Relaxed surfaces of Ag2CdGeTe4 (I-42m)

Miller indices refer to the conventional cell with roughly a = 6.3 Å, c = 12.8 Å. A slab's termination, or an adsorbate's site, needn't be the most stable one. Unless it was free, the lattice is the bulk crystal's, which may come from another functional.

A (211) slab (8 Ag, 4 Cd, 4 Ge and 16 Te atoms), relaxed in r2SCAN+rVV10 with the first 12 atoms held:
32
Lattice="7.7507 0 0 0.0129 11.8338 0 0 0 26.3358" pbc="T T F"
Te 3.885 1.751 11.066
Ag 1.296 2.537 11.546
Te 2.504 9.407 11.935
Ge 0.013 10.144 12.236
Te 1.305 5.021 12.72
Ag 6.468 5.918 12.926
Te 0.083 0.731 13.224
Cd 5.171 1.692 13.616
Te 6.477 8.514 13.826
Ag 3.888 9.3 14.306
Te 5.083 4.336 14.695
Ge 2.592 5.074 14.996
Te 3.456 4.196 7.563
Te 2.275 6.817 8.078
Ag 0.966 4.651 8.881
Te 7.283 2.468 9.123
Ag 7.592 7.238 9.427
Ge 5.054 3.612 9.645
Te 6.874 9.944 9.817
Te 5.357 6.033 10.519
Ag 4.466 10.894 10.662
Cd 2.63 6.785 10.96
Te 4.037 11.788 15.493
Ag 1.194 0.846 15.758
Cd 0.616 8.925 15.871
Te 2.92 7.381 16.156
Te 1.119 3.618 16.634
Ag 6.029 3.08 16.903
Cd 3.185 1.983 17.493
Te 0.289 10.949 17.694
Ge 5.353 11.057 17.9
Te 5.346 1.697 19.106

A (001) slab (4 Ag, 2 Cd, 2 Ge and 8 Te atoms), relaxed in r2SCAN+rVV10:
16
Lattice="6.3232 0 0 0 6.3232 0 0 0 27.0621" pbc="T T F"
Ag 0 3.162 8.538
Te 1.973 1.479 8.755
Te 4.351 4.844 8.755
Cd 0 0 10.294
Ge 3.162 3.162 10.392
Te 4.747 1.773 11.951
Te 1.576 4.55 11.951
Ag 3.162 0 13.258
Ag 0 3.162 13.804
Te 1.585 1.388 15.111
Te 4.738 4.935 15.111
Ge 0 0 16.67
Cd 3.162 3.162 16.768
Te 5.134 1.682 18.307
Te 1.189 4.641 18.307
Ag 3.162 0 18.524

A (102) slab (10 Ag, 5 Cd, 5 Ge and 20 Te atoms), relaxed in r2SCAN+rVV10:
40
Lattice="6.3232 0 0 0 17.8958 0 0 0 23.5061" pbc="T T F"
Te 1.578 2.294 6.614
Te 1.397 11.035 6.967
Te 1.617 6.886 7.263
Te 1.794 15.643 7.362
Cd 0.398 0.193 7.886
Ag 0.595 4.428 7.914
Ge 0.422 8.981 8.03
Ag 0.462 13.358 8.025
Ag 2.577 2.338 9.129
Ag 2.702 11.299 9.373
Te 4.399 0.096 9.526
Te 4.702 9.155 9.533
Te 4.51 13.434 9.502
Ge 3.162 15.687 9.541
Te 4.757 4.253 9.581
Cd 3.248 6.617 9.628
Ag 6.17 0.123 11.613
Te 1.551 15.797 11.641
Te 1.437 2.364 11.664
Ge 6.202 4.48 11.753
Te 1.437 6.595 11.842
Cd 6.267 13.427 11.753
Ag 6.17 8.836 11.893
Te 1.551 11.058 11.865
Cd 3.248 2.342 13.878
Te 4.757 4.707 13.925
Te 4.399 8.863 13.98
Ge 3.162 11.167 13.965
Te 4.51 13.421 14.004
Te 4.702 17.7 13.973
Ag 2.702 15.556 14.133
Ag 2.577 6.621 14.377
Ag 0.462 13.497 15.481
Ge 0.422 17.874 15.476
Ag 0.595 4.531 15.593
Cd 0.398 8.766 15.62
Te 1.794 11.212 16.144
Te 1.617 2.073 16.243
Te 1.397 15.82 16.539
Te 1.578 6.665 16.892

A (101) slab (12 Ag, 6 Cd, 6 Ge and 24 Te atoms), relaxed in r2SCAN+rVV10:
48
Lattice="6.3232 0 0 0 14.1532 0 0 0 31.3711" pbc="T T F"
Te 5.342 4.575 7.761
Te 1.934 11.986 8.069
Te 1.514 7.466 8.961
Ag 3.257 3.819 9.106
Cd 0.155 13.719 9.098
Ag 0.586 9.956 9.385
Te 4.175 0.952 9.472
Ge 6.267 5.635 9.884
Ge 3.255 12.715 10.215
Te 4.645 10.56 10.776
Te 1.37 3.649 10.928
Ag 2.79 8.473 11.122
Ag 6.212 1.338 11.371
Te 4.758 6.55 11.857
Te 1.547 13.403 12.13
Cd 3.198 4.439 12.949
Cd 6.259 11.191 13.028
Te 1.676 9.072 13.626
Te 4.827 2.18 13.659
Ag 6.296 6.908 14.074
Ag 3.083 0.166 14.275
Te 4.491 12.033 15.059
Te 1.5 4.944 15.206
Ge 6.297 2.884 15.718
Ge 3.135 9.871 15.653
Te 4.661 7.811 16.165
Te 1.33 0.722 16.312
Ag 6.245 12.589 17.096
Ag 3.134 5.846 17.297
Te 4.837 3.683 17.745
Te 1.666 10.575 17.712
Cd 3.097 1.564 18.343
Cd 0.036 8.316 18.423
Te 4.709 13.505 19.241
Te 1.596 6.204 19.514
Ag 3.05 11.417 20
Ag 5.951 4.282 20.249
Te 4.532 9.105 20.443
Te 1.483 2.195 20.595
Ge 0.093 0.04 21.156
Ge 3.106 7.12 21.488
Te 1.013 11.803 21.899
Ag 3.748 2.798 21.986
Ag 0.095 8.935 22.265
Cd 3.316 13.189 22.273
Te 4.675 5.289 22.41
Te 5.095 0.769 23.303
Te 2.181 8.18 23.61

A (101) slab (16 Ag, 8 Cd, 8 Ge and 32 Te atoms), relaxed in r2SCAN+rVV10:
64
Lattice="6.3232 0 0 0 14.1532 0 0 0 37.0281" pbc="T T F"
Te 5.354 4.591 7.756
Te 1.954 11.97 8.078
Te 1.512 7.474 8.959
Ag 3.273 3.814 9.091
Cd 0.154 13.693 9.078
Ag 0.579 9.96 9.395
Te 4.183 0.944 9.454
Ge 6.277 5.638 9.888
Ge 3.262 12.715 10.229
Te 4.657 10.567 10.805
Te 1.385 3.645 10.91
Ag 2.801 8.479 11.111
Ag 6.233 1.333 11.33
Te 4.748 6.541 11.856
Te 1.551 13.407 12.137
Cd 3.217 4.402 12.944
Cd 6.266 11.198 13.062
Te 4.859 2.148 13.632
Te 1.701 9.079 13.623
Ag 6.243 6.986 14.087
Ag 3.1 0.153 14.268
Te 1.449 4.959 15.139
Te 4.508 12.043 15.1
Ge 6.315 2.856 15.694
Ge 3.123 9.889 15.672
Te 4.677 7.863 16.225
Te 1.425 0.773 16.351
Ag 3.168 5.782 17.148
Ag 6.27 12.716 17.101
Te 4.795 3.61 17.682
Te 1.646 10.641 17.699
Cd 3.132 1.457 18.533
Cd 6.294 8.473 18.496
Te 1.634 6.319 19.346
Te 4.808 13.442 19.329
Ag 0.006 4.148 19.88
Ag 3.108 11.367 19.927
Te 4.586 9.157 20.677
Te 1.516 2.067 20.803
Ge 3.153 7.074 21.335
Ge 6.285 0.041 21.356
Te 4.61 4.971 21.889
Te 1.347 12.04 21.928
Ag 6.261 9.777 22.76
Ag 3.082 2.944 22.941
Te 4.863 0.851 23.405
Te 1.697 7.781 23.396
Cd 3.105 12.885 23.966
Cd 0.056 5.527 24.084
Te 4.713 10.676 24.891
Te 1.586 3.388 25.172
Ag 3.071 8.597 25.698
Ag 5.962 1.451 25.917
Te 4.547 6.285 26.118
Te 1.495 13.516 26.223
Ge 0.101 11.368 26.799
Ge 3.115 4.292 27.14
Te 1.021 8.985 27.574
Ag 3.741 14.123 27.633
Ag 0.111 6.116 27.937
Cd 3.315 10.389 27.95
Te 4.674 2.456 28.069
Te 5.115 12.113 28.95
Te 2.192 5.338 29.272

A (323) slab (14 Ag, 7 Cd, 7 Ge and 28 Te atoms), relaxed in r2SCAN+rVV10 with the first 22 atoms held:
56
Lattice="11.8338 0 0 -5.0849 13.2082 0 0 0 25.558" pbc="T T F"
Te 5.014 7.275 10.778
Cd 1.681 11.257 10.844
Te 0.723 8.571 11.017
Ag -2.547 12.664 11.249
Te -3.329 10.032 11.32
Ge 10.144 0.863 11.654
Te 4.325 11.571 11.88
Ag 5.917 2.27 12.058
Te -0.063 12.903 12.398
Cd 1.689 3.677 12.463
Te 0.731 0.991 12.636
Te 8.513 2.452 12.94
Ag 9.296 5.085 12.868
Ge 5.068 6.492 13.273
Te 4.333 3.992 13.5
Ag 0.84 7.899 13.678
Te -0.054 5.323 14.017
Cd -3.387 9.306 14.083
Te 7.489 6.62 14.256
Ag 4.219 10.713 14.488
Te 3.436 8.081 14.559
Ge -0.008 12.12 14.893
Te -1.386 9.481 7.614
Te 5.182 10.504 7.636
Te 2.333 10.964 7.948
Ge 3.293 2.842 7.988
Cd 6.66 12.687 8.426
Ag -0.313 11.863 8.514
Te 2.569 0.302 8.556
Ag 7.161 0.334 8.752
Te 9.805 1.448 9.118
Te 5.735 2.638 9.278
Ag -0.909 3.895 9.364
Te 1.735 4.209 9.693
Ge -1.667 8.553 9.941
Cd 6.707 5.17 9.981
Ag 2.451 6.729 10.148
Te 9.396 5.984 10.158
Ag 5.987 10.024 10.212
Te -0.756 9.575 15.157
Ag 0.966 0.28 15.36
Cd 8.326 1.667 15.707
Te 6.69 10.837 15.701
Te 2.345 12.15 15.992
Ag 4.163 3.144 16.161
Te 3.537 0.441 16.303
Ge -0.137 4.289 16.428
Te 10.998 1.822 16.778
Cd 3.677 6.562 16.891
Ag 7.492 5.903 16.958
Ag -2.033 8.048 17.048
Te 6.673 3.29 17.262
Ge 7.495 9.09 17.538
Te 2.167 4.399 17.7
Te -1.768 5.564 18.013
Te 5.745 7.477 18.535

A (112) slab (6 Ag, 3 Cd, 3 Ge and 12 Te atoms), relaxed in r2SCAN+rVV10 with the first 8 atoms held:
24
Lattice="7.7507 0 0 0 8.9423 0 0 0 22.7424" pbc="T T F"
Ge 5.171 0 10.852
Ag 1.296 2.236 10.852
Cd 5.171 4.471 10.852
Ag 1.296 6.707 10.852
Te 2.68 0 11.649
Te 6.458 2.088 11.761
Te 6.458 6.855 11.761
Te 2.51 4.471 11.89
Ge 0.023 4.471 6.644
Ag 3.898 2.352 7.782
Ag 3.898 6.59 7.782
Cd 0.15 0 7.929
Te 5.481 4.471 8.016
Te 1.265 2.495 8.056
Te 1.265 6.447 8.056
Te 5.129 0 8.207
Cd 2.581 0 14.541
Ge 2.598 4.471 14.517
Ag 6.448 2.268 14.565
Ag 6.448 6.675 14.565
Te 0.135 4.471 15.409
Te 7.691 0 15.468
Te 3.827 2.405 15.54
Te 3.827 6.538 15.54

A (321) slab (12 Ag, 6 Cd, 6 Ge and 24 Te atoms), relaxed in r2SCAN+rVV10 with the first 21 atoms held:
48
Lattice="7.7507 0 0 2.605 18.8004 0 0 0 26.1983" pbc="T T F"
Te 2.504 9.869 10.992
Ge 7.764 10.642 11.181
Te 3.885 2.168 11.256
Ag 1.296 3.016 11.615
Te 7.846 13.181 11.803
Cd 5.184 14.19 12.05
Te 1.305 5.645 12.411
Ag 6.468 6.563 12.484
Te 5.096 16.963 12.729
Ge 2.605 17.737 12.918
Te 6.477 9.263 12.993
Ag 3.888 10.111 13.353
Te 7.833 1.476 13.54
Cd 5.171 2.484 13.787
Te 3.897 12.74 14.149
Ag 9.06 13.658 14.221
Te 5.083 5.258 14.466
Ge 2.592 6.031 14.655
Te 9.069 16.358 14.73
Ag 6.48 17.205 15.09
Te 2.675 8.571 15.277
Te 3.494 4.049 7.44
Te 2.297 6.718 7.572
Ag 1.003 4.679 8.679
Ag 7.652 7.324 8.874
Te 6.817 10.007 8.878
Te 7.295 2.575 9.247
Te 4.38 13.907 9.435
Ge 5.073 3.797 9.588
Ag 4.485 11.24 9.641
Te 5.371 6.326 10.083
Cd 2.649 7.141 10.42
Ag 2.072 14.609 10.58
Te 9.381 17.329 10.595
Ag 6.985 18.283 11.286
Cd 8.141 10.077 14.969
Ge 5.624 13.511 15.843
Te 4.053 1.037 15.933
Ag 1.17 2.016 16.017
Te 7.822 12.397 16.481
Te 1.16 4.882 16.554
Cd 3.202 17.153 16.621
Ag 6.087 4.315 16.806
Te 5.498 15.604 17.233
Cd 3.218 3.329 17.572
Te 0.336 0.556 18.211
Ge 5.386 0.681 18.408
Te 5.387 3.306 19.208

A (321) slab (18 Ag, 9 Cd, 9 Ge and 36 Te atoms), relaxed in r2SCAN+rVV10 with the first 20 atoms held:
72
Lattice="7.7507 0 0 2.605 18.8004 0 0 0 31.4098" pbc="T T F"
Te 7.833 1.476 13.54
Cd 5.171 2.484 13.787
Te 3.897 12.74 14.149
Ag 9.06 13.658 14.221
Te 5.083 5.258 14.466
Ge 2.592 6.031 14.655
Te 9.069 16.358 14.73
Ag 6.48 17.205 15.09
Te 2.675 8.571 15.277
Cd 7.764 9.579 15.524
Te 3.885 1.034 15.886
Ag 1.296 1.952 15.958
Te 7.676 12.353 16.203
Ge 5.184 13.126 16.393
Te 1.305 4.652 16.467
Ag 6.468 5.5 16.827
Te 5.267 15.666 17.014
Cd 2.605 16.674 17.261
Te 6.477 8.129 17.623
Ag 3.888 9.047 17.695
Te 3.27 4.058 7.536
Te 2.116 6.702 7.73
Ag 0.707 4.607 8.656
Ag 7.446 7.247 8.94
Te 6.923 9.977 8.862
Te 6.912 2.49 9.028
Te 4.089 13.863 9.286
Ag 4.625 11.252 9.5
Ge 4.798 3.785 9.691
Te 5.307 6.252 10.291
Cd 2.64 7.208 10.524
Ag 9.64 14.746 10.514
Te 9.217 17.441 10.612
Te 2.668 9.959 10.965
Ag 0.737 2.976 11.238
Ge 7.896 10.642 11.152
Te 3.508 2.3 11.425
Ag 6.859 18.49 11.396
Te 7.813 13.189 11.771
Cd 5.027 14.101 11.852
Te 1.329 5.564 12.407
Ag 6.612 6.657 12.671
Te 5.083 16.895 12.719
Ge 2.591 17.723 12.891
Te 6.558 9.346 13.024
Ag 3.934 10.107 13.383
Te 7.713 0.628 17.982
Ge 5.193 1.367 18.108
Te 3.82 11.801 18.183
Ag 8.845 12.637 18.716
Te 5.369 3.903 18.786
Cd 2.704 4.917 18.907
Te 9.015 15.328 19.405
Ag 6.189 16.019 19.631
Te 2.532 7.687 19.716
Ge 7.756 8.484 19.863
Te 3.923 0.039 19.973
Cd 5.763 12.376 20.096
Ag 1.137 0.811 20.489
Ge 3.551 16.077 20.613
Te 8.041 10.925 20.757
Te 1.561 3.482 21.045
Ag 6.484 4.391 21.275
Te 6.376 7.245 21.747
Cd 6.038 0.61 21.789
Te 5.276 14.502 21.823
Ag 3.568 6.734 22.035
Te 3.105 17.833 22.494
Cd 8.51 5.761 22.753
Te 5.574 2.841 23.353
Ge 2.883 3.024 23.513
Te 2.911 5.631 24.405

A (213) slab (10 Ag, 5 Cd, 5 Ge and 20 Te atoms), relaxed in r2SCAN+rVV10 with the first 14 atoms held:
40
Lattice="7.7507 0 0 2.5793 13.9018 0 0 0 25.8098" pbc="T T F"
Te 5.259 12.733 10.905
Cd 5.171 3.355 11.311
Te 6.458 0.816 11.562
Ag 1.296 5.512 11.899
Te 2.51 3.082 12.313
Ge 5.171 7.669 12.486
Te 6.458 5.416 12.814
Ag 9.047 9.826 13.073
Te 2.68 7.459 13.254
Cd 5.171 11.983 13.661
Te 6.458 9.444 13.911
Ag 6.468 0.238 14.248
Te 2.51 11.71 14.662
Ge 2.592 2.395 14.835
Ge 7.554 4.151 7.325
Te 7.945 13.513 7.634
Te 0.86 1.776 7.864
Ag 3.527 1.534 7.996
Te 5.094 3.749 8.501
Te 8.814 5.808 9.139
Ag 3.737 5.949 9.07
Cd 7.768 8.284 9.625
Te 4.993 8.188 9.9
Ag 3.907 10.619 10.082
Ge 7.746 12.956 10.083
Te 9.002 10.639 10.414
Ag 1.297 1.299 10.524
Te 3.85 0.086 15.247
Te 7.786 2.508 15.491
Ag 5.985 5.314 15.512
Cd 2.403 6.45 15.958
Te 3.796 3.986 16.481
Ag 6.356 8.349 16.463
Cd 0.381 0.143 16.759
Ge 2.423 10.522 17.086
Te 7.747 6.197 17.344
Ag 5.92 12.235 17.3
Te 3.773 8.391 17.543
Te 7.727 10.304 17.924
Te 3.532 12.278 18.706
